Relaxed structures from a DFT study of RuCp2 adsorbed on bare NiSi(010), in the setting Pnma, whose b is the shortest axis

They can include metastable forms and reference structures, such as a clean host or a free molecule. Learned potentials proposed many of the starting structures, and made any amorphous part.

A slab (C10H10Ni40RuSi40), relaxed in r2SCAN+rVV10 with the first 32 atoms held:
101
Lattice="10.1792 0 0 0 11.0949 0 0 0 28" pbc="T T F"
Si 4.181 0.468 5
Si 9.271 0.468 5
Si 1.636 2.305 5
Si 6.726 2.305 5
Ni 5.048 3.819 5
Ni 10.138 3.819 5
Ni 2.503 4.502 5
Ni 7.593 4.502 5
Si 4.181 6.016 5
Si 9.271 6.016 5
Si 1.636 7.853 5
Si 6.726 7.853 5
Ni 5.048 9.367 5
Ni 10.138 9.367 5
Ni 2.503 10.049 5
Ni 7.593 10.049 5
Ni 2.586 1.046 6.674
Ni 7.676 1.046 6.674
Ni 0.041 1.728 6.674
Ni 5.131 1.728 6.674
Si 3.453 3.242 6.674
Si 8.543 3.242 6.674
Si 0.908 5.079 6.674
Si 5.998 5.079 6.674
Ni 2.586 6.593 6.674
Ni 7.676 6.593 6.674
Ni 0.041 7.276 6.674
Ni 5.131 7.276 6.674
Si 3.453 8.79 6.674
Si 8.543 8.79 6.674
Si 0.908 10.627 6.674
Si 5.998 10.627 6.674
Si 4.186 5.858 8.208
Si 9.26 5.861 8.21
Si 1.636 8.009 8.198
Si 6.723 8.005 8.213
Ni 10.109 9.454 8.339
Si 4.175 0.555 8.405
Si 9.271 0.56 8.422
Si 1.619 2.208 8.414
Si 6.719 2.219 8.397
Ni 5.031 3.727 8.366
Ni 10.116 3.727 8.38
Ni 2.471 4.403 8.368
Ni 7.556 4.399 8.386
Ni 5.022 9.461 8.374
Ni 2.488 10.141 8.376
Ni 7.576 10.137 8.372
Ni 2.591 6.616 9.641
Ni 7.666 6.608 9.665
Ni 0.043 7.264 9.652
Ni 5.132 7.253 9.682
Si 5.952 5.136 9.947
Si 0.879 5.166 9.904
Si 3.432 8.707 9.909
Si 8.527 8.709 9.91
Si 0.946 10.558 10.147
Ni 2.569 1.074 10.196
Ni 7.655 1.063 10.167
Ni 5.124 1.696 10.178
Si 3.45 3.265 10.153
Si 8.554 3.256 10.179
Si 5.99 10.601 10.171
Ni 0.021 1.67 10.263
Ni 2.46 4.889 11.461
Ni 7.562 4.866 11.476
Ni 4.994 9.029 11.502
Ni 10.123 8.955 11.512
Si 9.242 0.034 11.621
Ni 4.949 4.068 11.629
Ni 10.078 4.139 11.567
Si 4.265 6.323 11.602
Si 9.346 6.364 11.581
Si 1.759 7.505 11.59
Si 6.778 7.511 11.583
Ni 2.473 9.744 11.571
Ni 7.528 9.721 11.564
Si 6.706 2.646 11.7
Si 1.609 2.654 11.712
Si 4.135 0.195 11.756
H 4.548 2.662 12.812
H 6.35 10.816 13.167
C 6.893 1.931 13.472
C 2.082 2.079 13.452
H 1.821 10.942 13.508
C 6.18 0.627 13.741
H 7.975 1.859 13.689
C 2.089 0.76 14.029
Ru 4.154 1.676 14.121
H 2.519 4.054 14.415
C 6.15 2.75 14.503
C 2.448 2.98 14.516
H 6.203 3.83 14.558
C 5.744 0.575 15.091
C 2.433 0.847 15.399
C 5.739 1.923 15.573
H 5.489 10.779 15.646
C 2.664 2.217 15.7
H 2.531 0.015 16.081
H 5.447 2.243 16.562
H 2.957 2.614 16.661

A slab (C10H10Ni40RuSi40), relaxed in r2SCAN+rVV10 with the first 32 atoms held:
101
Lattice="10.1792 0 0 0 11.0949 0 0 0 28" pbc="T T F"
Si 4.181 0.468 5
Si 9.271 0.468 5
Si 1.636 2.305 5
Si 6.726 2.305 5
Ni 5.048 3.819 5
Ni 10.138 3.819 5
Ni 2.503 4.502 5
Ni 7.593 4.502 5
Si 4.181 6.016 5
Si 9.271 6.016 5
Si 1.636 7.853 5
Si 6.726 7.853 5
Ni 5.048 9.367 5
Ni 10.138 9.367 5
Ni 2.503 10.049 5
Ni 7.593 10.049 5
Ni 2.586 1.046 6.674
Ni 7.676 1.046 6.674
Ni 0.041 1.728 6.674
Ni 5.131 1.728 6.674
Si 3.453 3.242 6.674
Si 8.543 3.242 6.674
Si 0.908 5.079 6.674
Si 5.998 5.079 6.674
Ni 2.586 6.593 6.674
Ni 7.676 6.593 6.674
Ni 0.041 7.276 6.674
Ni 5.131 7.276 6.674
Si 3.453 8.79 6.674
Si 8.543 8.79 6.674
Si 0.908 10.627 6.674
Si 5.998 10.627 6.674
Si 4.184 5.857 8.206
Si 9.264 5.856 8.2
Si 1.636 8.018 8.2
Si 6.726 8.007 8.204
Ni 5.017 9.457 8.341
Si 4.168 0.567 8.425
Si 9.255 0.569 8.424
Si 1.624 2.204 8.426
Si 6.704 2.207 8.418
Ni 5.028 3.729 8.367
Ni 10.119 3.724 8.38
Ni 2.476 4.403 8.369
Ni 7.557 4.406 8.351
Ni 10.105 9.467 8.363
Ni 2.485 10.145 8.371
Ni 7.572 10.139 8.382
Ni 2.587 6.62 9.637
Ni 0.038 7.26 9.637
Ni 5.133 7.256 9.65
Ni 7.67 6.602 9.652
Si 5.968 5.145 9.934
Si 0.879 5.169 9.909
Si 3.442 8.72 9.918
Si 8.51 8.702 9.921
Ni 2.547 1.099 10.248
Ni 7.617 1.096 10.233
Si 3.508 3.322 10.18
Si 8.566 3.319 10.161
Si 0.955 10.548 10.176
Si 6.002 10.541 10.165
Ni 5.089 1.669 10.25
Ni 10.172 1.676 10.254
Ni 2.462 4.949 11.5
Ni 7.561 4.933 11.54
Ni 10.098 8.923 11.519
Si 1.584 2.772 11.614
Si 6.692 2.756 11.639
Ni 10.059 4.189 11.598
Si 4.266 6.426 11.603
Si 9.362 6.416 11.604
Si 6.811 7.446 11.613
Si 1.728 7.456 11.601
Ni 5.005 8.919 11.552
Ni 2.439 9.673 11.613
Ni 7.495 9.675 11.605
Si 9.19 11.088 11.576
Si 4.137 0.015 11.675
Ni 4.982 4.196 11.651
H 1.267 0.342 13.227
H 4.115 2.914 13.217
H 9.779 2.258 14.176
H 2.459 4.805 14.235
C 1.113 0.602 14.264
C 3.917 3.101 14.267
C 0.238 1.617 14.767
C 3.028 4.084 14.805
H 5.177 1.541 15.257
Ru 2.302 2.091 15.345
C 4.472 2.354 15.347
H 2.475 10.266 15.307
C 1.759 11.071 15.369
C 0.348 1.618 16.189
C 3.039 3.946 16.224
C 1.287 0.606 16.561
C 3.928 2.877 16.559
H 9.995 2.269 16.865
H 2.474 4.543 16.922
H 1.589 0.362 17.568
H 4.145 2.523 17.555

A slab (C10H10Ni40RuSi40), relaxed in r2SCAN+rVV10 with the first 32 atoms held:
101
Lattice="10.1792 0 0 0 11.0949 0 0 0 28" pbc="T T F"
Si 4.181 0.468 5
Si 9.271 0.468 5
Si 1.636 2.305 5
Si 6.726 2.305 5
Ni 5.048 3.819 5
Ni 10.138 3.819 5
Ni 2.503 4.502 5
Ni 7.593 4.502 5
Si 4.181 6.016 5
Si 9.271 6.016 5
Si 1.636 7.853 5
Si 6.726 7.853 5
Ni 5.048 9.367 5
Ni 10.138 9.367 5
Ni 2.503 10.049 5
Ni 7.593 10.049 5
Ni 2.586 1.046 6.674
Ni 7.676 1.046 6.674
Ni 0.041 1.728 6.674
Ni 5.131 1.728 6.674
Si 3.453 3.242 6.674
Si 8.543 3.242 6.674
Si 0.908 5.079 6.674
Si 5.998 5.079 6.674
Ni 2.586 6.593 6.674
Ni 7.676 6.593 6.674
Ni 0.041 7.276 6.674
Ni 5.131 7.276 6.674
Si 3.453 8.79 6.674
Si 8.543 8.79 6.674
Si 0.908 10.627 6.674
Si 5.998 10.627 6.674
Si 9.27 5.848 8.199
Si 4.179 5.861 8.202
Si 1.639 8.012 8.205
Si 6.72 8.015 8.198
Ni 2.471 4.411 8.341
Ni 5.011 9.464 8.348
Si 4.159 0.568 8.419
Si 9.257 0.57 8.427
Si 1.623 2.205 8.426
Si 6.708 2.204 8.423
Ni 5.026 3.728 8.385
Ni 10.12 3.722 8.37
Ni 7.56 4.399 8.365
Ni 10.11 9.466 8.37
Ni 2.483 10.141 8.367
Ni 7.573 10.146 8.382
Ni 2.587 6.612 9.649
Ni 7.672 6.608 9.632
Ni 0.043 7.247 9.635
Ni 5.125 7.268 9.647
Si 0.896 5.146 9.918
Si 5.962 5.171 9.919
Si 3.426 8.723 9.929
Si 8.514 8.697 9.907
Ni 5.066 1.675 10.239
Si 3.45 3.326 10.168
Si 8.595 3.322 10.177
Si 0.962 10.549 10.18
Si 6.012 10.55 10.166
Ni 2.541 1.105 10.254
Ni 7.624 1.095 10.252
Ni 0.002 1.675 10.251
Ni 7.553 4.948 11.514
Ni 5.013 8.932 11.542
Ni 10.098 8.919 11.495
Si 9.218 -0.001 11.613
Si 6.638 2.79 11.554
Ni 4.945 4.2 11.603
Ni 10.074 4.197 11.618
Ni 2.458 4.951 11.553
Si 4.262 6.43 11.61
Si 9.363 6.413 11.6
Si 1.723 7.443 11.603
Si 6.814 7.449 11.6
Ni 2.435 9.671 11.64
Ni 7.513 9.677 11.593
Si 4.137 0.018 11.654
Si 1.59 2.757 11.684
H 8.789 2.393 13.235
H 1.509 10.922 13.389
H 7.04 0.412 13.883
H 9.968 8.965 14.139
C 8.52 2.069 14.23
C 1.184 10.703 14.399
C 7.607 1.019 14.575
C 0.271 9.675 14.796
Ru 9.609 0.529 15.341
C 9.031 2.632 15.434
H 9.737 3.445 15.5
C 1.593 0.319 15.565
H 2.277 1.153 15.589
C 7.565 0.931 15.996
C 0.122 9.748 16.212
C 8.444 1.925 16.528
H 6.972 0.235 16.569
C 0.935 10.824 16.687
H 9.68 9.106 16.817
H 8.632 2.109 17.574
H 1.031 0.044 17.714

A slab (C10H10Ni40RuSi40), relaxed in rev-vdW-DF2 with the first 32 atoms held:
101
Lattice="10.2708 0 0 0 11.1947 0 0 0 28.252" pbc="T T F"
Si 4.219 0.472 5.045
Si 9.354 0.472 5.045
Si 1.651 2.326 5.045
Si 6.787 2.326 5.045
Ni 5.093 3.853 5.045
Ni 10.229 3.853 5.045
Ni 2.526 4.543 5.045
Ni 7.661 4.543 5.045
Si 4.219 6.07 5.045
Si 9.354 6.07 5.045
Si 1.651 7.924 5.045
Si 6.787 7.924 5.045
Ni 5.093 9.451 5.045
Ni 10.229 9.451 5.045
Ni 2.526 10.139 5.045
Ni 7.661 10.139 5.045
Ni 2.609 1.055 6.734
Ni 7.745 1.055 6.734
Ni 0.041 1.744 6.734
Ni 5.177 1.744 6.734
Si 3.484 3.271 6.734
Si 8.62 3.271 6.734
Si 0.916 5.125 6.734
Si 6.052 5.125 6.734
Ni 2.609 6.652 6.734
Ni 7.745 6.652 6.734
Ni 0.041 7.341 6.734
Ni 5.177 7.341 6.734
Si 3.484 8.869 6.734
Si 8.62 8.869 6.734
Si 0.916 10.723 6.734
Si 6.052 10.723 6.734
Si 4.208 5.931 8.288
Si 9.342 5.921 8.285
Si 1.642 8.066 8.289
Si 6.77 8.068 8.285
Ni 5.069 3.771 8.449
Ni 10.207 3.768 8.439
Ni 7.628 4.444 8.432
Ni 2.495 4.454 8.413
Ni 5.059 9.545 8.419
Ni 10.201 9.548 8.436
Ni 2.503 10.222 8.435
Ni 7.639 10.227 8.448
Si 4.182 0.569 8.487
Si 9.324 0.574 8.497
Si 1.621 2.229 8.495
Si 6.755 2.226 8.494
Ni 2.61 6.678 9.765
Ni 7.739 6.674 9.754
Ni 0.041 7.309 9.755
Ni 5.171 7.325 9.768
Si 0.915 5.187 10
Si 6.03 5.203 10.003
Si 3.473 8.81 10.009
Si 8.602 8.789 9.992
Si 3.488 3.353 10.242
Si 6.07 10.649 10.242
Ni 2.563 1.111 10.323
Ni 7.694 1.104 10.33
Ni 5.114 1.695 10.306
Ni 10.269 1.694 10.326
Si 8.663 3.349 10.252
Si 0.962 10.652 10.251
Ni 7.622 4.958 11.623
Ni 10.192 9.037 11.603
Ni 5.06 9.053 11.645
Si 9.304 0.036 11.738
Si 6.701 2.776 11.68
Ni 5 4.208 11.695
Ni 10.171 4.203 11.699
Ni 2.482 4.955 11.654
Si 4.305 6.439 11.734
Si 9.453 6.426 11.724
Si 1.748 7.565 11.724
Si 6.881 7.565 11.725
Ni 2.467 9.798 11.714
Ni 7.589 9.796 11.684
Si 4.177 0.059 11.759
Si 1.603 2.748 11.781
H 8.908 2.468 13.361
H 1.557 11.09 13.51
H 7.172 0.488 14.096
H 10.098 9.15 14.314
C 8.665 2.16 14.376
C 1.241 10.892 14.536
C 7.757 1.116 14.766
C 0.327 9.87 14.962
Ru 9.777 0.64 15.504
C 9.204 2.753 15.561
H 9.913 3.576 15.593
C 1.678 0.42 15.691
H 2.377 1.253 15.695
C 7.743 1.061 16.196
C 0.203 9.959 16.384
C 8.637 2.071 16.687
H 7.155 0.377 16.802
C 1.035 11.037 16.835
H 9.858 9.32 17.012
H 8.846 2.283 17.733
H 1.155 0.167 17.866

A slab (C10H10Ni40RuSi40), relaxed in vdW-DF2 with the first 32 atoms held:
101
Lattice="10.5823 0 0 0 11.5342 0 0 0 29.1088" pbc="T T F"
Si 4.347 0.486 5.198
Si 9.638 0.486 5.198
Si 1.701 2.396 5.198
Si 6.992 2.396 5.198
Ni 5.248 3.97 5.198
Ni 10.54 3.97 5.198
Ni 2.602 4.68 5.198
Ni 7.894 4.68 5.198
Si 4.347 6.254 5.198
Si 9.638 6.254 5.198
Si 1.701 8.164 5.198
Si 6.992 8.164 5.198
Ni 5.248 9.738 5.198
Ni 10.54 9.738 5.198
Ni 2.602 10.447 5.198
Ni 7.894 10.447 5.198
Ni 2.688 1.087 6.938
Ni 7.98 1.087 6.938
Ni 0.043 1.796 6.938
Ni 5.334 1.796 6.938
Si 3.59 3.37 6.938
Si 8.881 3.37 6.938
Si 0.944 5.28 6.938
Si 6.236 5.28 6.938
Ni 2.688 6.854 6.938
Ni 7.98 6.854 6.938
Ni 0.043 7.564 6.938
Ni 5.334 7.564 6.938
Si 3.59 9.138 6.938
Si 8.881 9.138 6.938
Si 0.944 11.048 6.938
Si 6.236 11.048 6.938
Si 4.308 0.468 8.646
Si 1.664 2.415 8.65
Si 6.954 2.415 8.648
Si 4.311 6.231 8.643
Si 9.6 6.229 8.643
Si 1.665 8.189 8.642
Si 6.954 8.186 8.643
Si 9.6 0.471 8.653
Ni 5.249 3.999 8.665
Ni 10.542 3.997 8.665
Ni 7.895 4.646 8.667
Ni 2.604 4.65 8.661
Ni 5.25 9.77 8.661
Ni 10.542 9.771 8.67
Ni 2.605 10.421 8.662
Ni 7.895 10.421 8.665
Ni 2.656 1.145 10.39
Ni 7.939 1.139 10.389
Ni 0.009 1.744 10.397
Ni 5.291 1.745 10.381
Si 3.605 3.335 10.4
Si 8.907 3.331 10.402
Si 0.969 5.327 10.391
Si 6.248 5.326 10.394
Ni 2.657 6.907 10.364
Ni 7.941 6.902 10.37
Ni 0.007 7.509 10.367
Ni 5.3 7.513 10.372
Si 3.617 9.096 10.392
Si 8.888 9.082 10.385
Si 0.977 11.093 10.397
Si 6.249 11.088 10.4
Ni 5.212 4.011 11.929
Ni 10.521 4.008 11.923
Ni 2.579 4.67 11.931
Ni 7.868 4.667 11.919
Ni 10.517 9.739 11.888
Ni 5.227 9.759 11.934
Ni 2.585 10.413 11.925
Ni 7.864 10.407 11.92
Si 9.617 0.338 12.048
Si 6.954 2.535 12.038
Si 4.33 0.366 12.082
Si 1.687 2.53 12.077
Si 9.622 6.146 12.069
Si 4.327 6.156 12.074
Si 1.691 8.268 12.06
Si 6.973 8.266 12.079
H 1.534 11.467 14.409
H 9.398 2.845 14.454
H 7.489 0.957 14.846
H 10.171 9.644 14.877
C 9.075 2.452 15.405
C 1.157 11.175 15.376
C 8.062 1.454 15.614
C 0.127 10.205 15.625
Ru 10.016 0.665 16.43
C 1.619 0.136 16.64
C 9.566 2.862 16.689
H 2.399 0.866 16.787
H 10.321 3.61 16.866
C 7.926 1.249 17.027
C 10.537 10.097 17.045
H 7.239 0.568 17.504
H 9.847 9.442 17.551
C 8.857 2.118 17.692
C 0.876 11.004 17.673
H 0.997 11.148 18.735
H 8.991 2.209 18.758

A slab (C10H10Ni40RuSi40), relaxed in rev-vdW-DF2 with the first 32 atoms held:
101
Lattice="10.2708 0 0 0 11.1947 0 0 0 28.252" pbc="T T F"
Si 4.219 0.472 5.045
Si 9.354 0.472 5.045
Si 1.651 2.326 5.045
Si 6.787 2.326 5.045
Ni 5.093 3.853 5.045
Ni 10.229 3.853 5.045
Ni 2.526 4.543 5.045
Ni 7.661 4.543 5.045
Si 4.219 6.07 5.045
Si 9.354 6.07 5.045
Si 1.651 7.924 5.045
Si 6.787 7.924 5.045
Ni 5.093 9.451 5.045
Ni 10.229 9.451 5.045
Ni 2.526 10.139 5.045
Ni 7.661 10.139 5.045
Ni 2.609 1.055 6.734
Ni 7.745 1.055 6.734
Ni 0.041 1.744 6.734
Ni 5.177 1.744 6.734
Si 3.484 3.271 6.734
Si 8.62 3.271 6.734
Si 0.916 5.125 6.734
Si 6.052 5.125 6.734
Ni 2.609 6.652 6.734
Ni 7.745 6.652 6.734
Ni 0.041 7.341 6.734
Ni 5.177 7.341 6.734
Si 3.484 8.869 6.734
Si 8.62 8.869 6.734
Si 0.916 10.723 6.734
Si 6.052 10.723 6.734
Si 4.207 5.989 8.343
Si 1.631 8.001 8.334
Si 6.771 2.275 8.442
Ni 5.08 3.801 8.418
Ni 10.211 3.801 8.427
Ni 2.504 4.482 8.435
Si 9.326 6 8.35
Si 6.771 7.998 8.351
Ni 5.077 9.506 8.437
Ni 10.209 9.497 8.402
Ni 2.515 10.193 8.427
Ni 7.648 10.187 8.421
Si 4.205 0.525 8.453
Si 9.344 0.524 8.46
Si 1.629 2.265 8.457
Ni 7.632 4.483 8.45
Ni 2.603 6.675 9.899
Ni 7.727 6.674 9.936
Ni 0.037 7.333 9.924
Ni 5.168 7.322 9.931
Si 0.885 5.189 10.013
Si 3.469 8.811 10.018
Si 8.62 8.826 10.032
Si 6.011 5.16 10.062
Ni 2.611 1.077 10.217
Ni 7.742 1.07 10.187
Ni 5.193 1.714 10.206
Si 8.636 3.243 10.176
Si 3.504 3.252 10.164
Si 0.946 10.693 10.156
Si 6.063 10.73 10.177
Ni 0.046 1.697 10.254
Ni 2.474 4.717 11.521
Ni 7.631 4.698 11.55
Ni 10.178 4.022 11.627
Ni 5.032 9.317 11.583
Ni 10.217 9.266 11.617
Ni 2.505 9.975 11.624
Ni 7.625 9.971 11.638
Si 9.351 0.204 11.73
Ni 5.001 3.983 11.709
Si 4.221 6.182 11.721
Si 9.377 6.19 11.717
Si 1.722 7.8 11.725
Si 6.791 7.827 11.703
Si 4.182 0.319 11.841
Si 1.639 2.545 11.79
Si 6.776 2.547 11.787
H 4.576 2.68 12.92
H 6.35 10.845 13.333
C 6.933 1.866 13.587
C 2.095 2.001 13.551
H 1.908 10.943 13.662
H 8.024 1.784 13.803
C 6.199 0.58 13.891
C 2.145 0.692 14.163
Ru 4.176 1.66 14.238
H 2.474 4.025 14.466
C 6.207 2.729 14.598
C 2.433 2.944 14.595
H 6.28 3.817 14.624
C 5.758 0.57 15.245
C 2.477 0.831 15.539
C 5.773 1.937 15.69
C 2.662 2.22 15.805
H 5.496 10.886 15.832
H 2.595 0.016 16.25
H 5.487 2.294 16.678
H 2.939 2.655 16.764

A slab (C10H10Ni40RuSi40), relaxed in vdW-DF2 with the first 32 atoms held:
101
Lattice="10.5823 0 0 0 11.5342 0 0 0 29.1088" pbc="T T F"
Si 4.347 0.486 5.198
Si 9.638 0.486 5.198
Si 1.701 2.396 5.198
Si 6.992 2.396 5.198
Ni 5.248 3.97 5.198
Ni 10.54 3.97 5.198
Ni 2.602 4.68 5.198
Ni 7.894 4.68 5.198
Si 4.347 6.254 5.198
Si 9.638 6.254 5.198
Si 1.701 8.164 5.198
Si 6.992 8.164 5.198
Ni 5.248 9.738 5.198
Ni 10.54 9.738 5.198
Ni 2.602 10.447 5.198
Ni 7.894 10.447 5.198
Ni 2.688 1.087 6.938
Ni 7.98 1.087 6.938
Ni 0.043 1.796 6.938
Ni 5.334 1.796 6.938
Si 3.59 3.37 6.938
Si 8.881 3.37 6.938
Si 0.944 5.28 6.938
Si 6.236 5.28 6.938
Ni 2.688 6.854 6.938
Ni 7.98 6.854 6.938
Ni 0.043 7.564 6.938
Ni 5.334 7.564 6.938
Si 3.59 9.138 6.938
Si 8.881 9.138 6.938
Si 0.944 11.048 6.938
Si 6.236 11.048 6.938
Si 4.317 6.197 8.615
Si 9.586 6.208 8.621
Si 1.664 8.22 8.602
Si 6.962 8.214 8.623
Ni 10.54 9.786 8.649
Si 4.325 0.494 8.669
Si 9.618 0.497 8.682
Si 1.671 2.382 8.668
Si 6.966 2.387 8.658
Ni 5.256 3.969 8.651
Ni 10.541 3.968 8.659
Ni 2.601 4.62 8.683
Ni 7.884 4.614 8.706
Ni 5.254 9.792 8.688
Ni 7.903 10.445 8.659
Ni 2.611 10.453 8.668
Si 0.91 5.377 10.307
Ni 2.652 6.905 10.269
Ni 7.929 6.903 10.319
Ni 0.006 7.533 10.291
Ni 5.297 7.524 10.299
Si 3.583 9.056 10.327
Si 8.891 9.072 10.343
Ni 7.971 1.13 10.436
Ni 5.348 1.739 10.445
Si 3.633 3.297 10.405
Si 8.91 3.283 10.429
Si 6.191 5.341 10.376
Si 0.976 11.078 10.406
Si 6.275 11.104 10.425
Ni 2.672 1.144 10.464
Ni 0.042 1.725 10.503
Ni 2.549 4.74 11.743
Ni 7.866 4.722 11.8
Ni 5.199 9.722 11.847
Ni 10.503 4.078 11.872
Ni 10.535 9.68 11.882
Ni 2.588 10.344 11.873
Ni 7.883 10.346 11.897
Ni 5.16 4.041 11.988
Si 4.282 6.218 12.045
Si 9.607 6.212 12.048
Si 6.95 8.228 12.039
Si 4.289 0.348 12.106
Si 9.63 0.268 12.067
Si 1.673 2.589 12.116
Si 6.97 2.589 12.115
Si 1.716 8.202 12.06
H 4.713 2.877 13.306
C 2.12 2.115 13.918
H 6.532 11.278 13.876
C 7.131 1.964 13.976
H 8.219 1.869 14.159
H 2.017 11.409 14.159
C 6.402 0.69 14.379
C 2.2 0.841 14.605
Ru 4.27 1.867 14.629
H 2.421 4.185 14.757
C 2.414 3.12 14.927
C 6.496 2.908 14.989
H 6.621 3.981 14.969
C 5.92 0.792 15.704
C 2.486 1.064 15.987
C 5.976 2.187 16.081
C 2.63 2.467 16.183
H 5.616 11.507 16.338
H 2.602 0.298 16.739
H 5.685 2.598 17.036
H 2.869 2.957 17.115
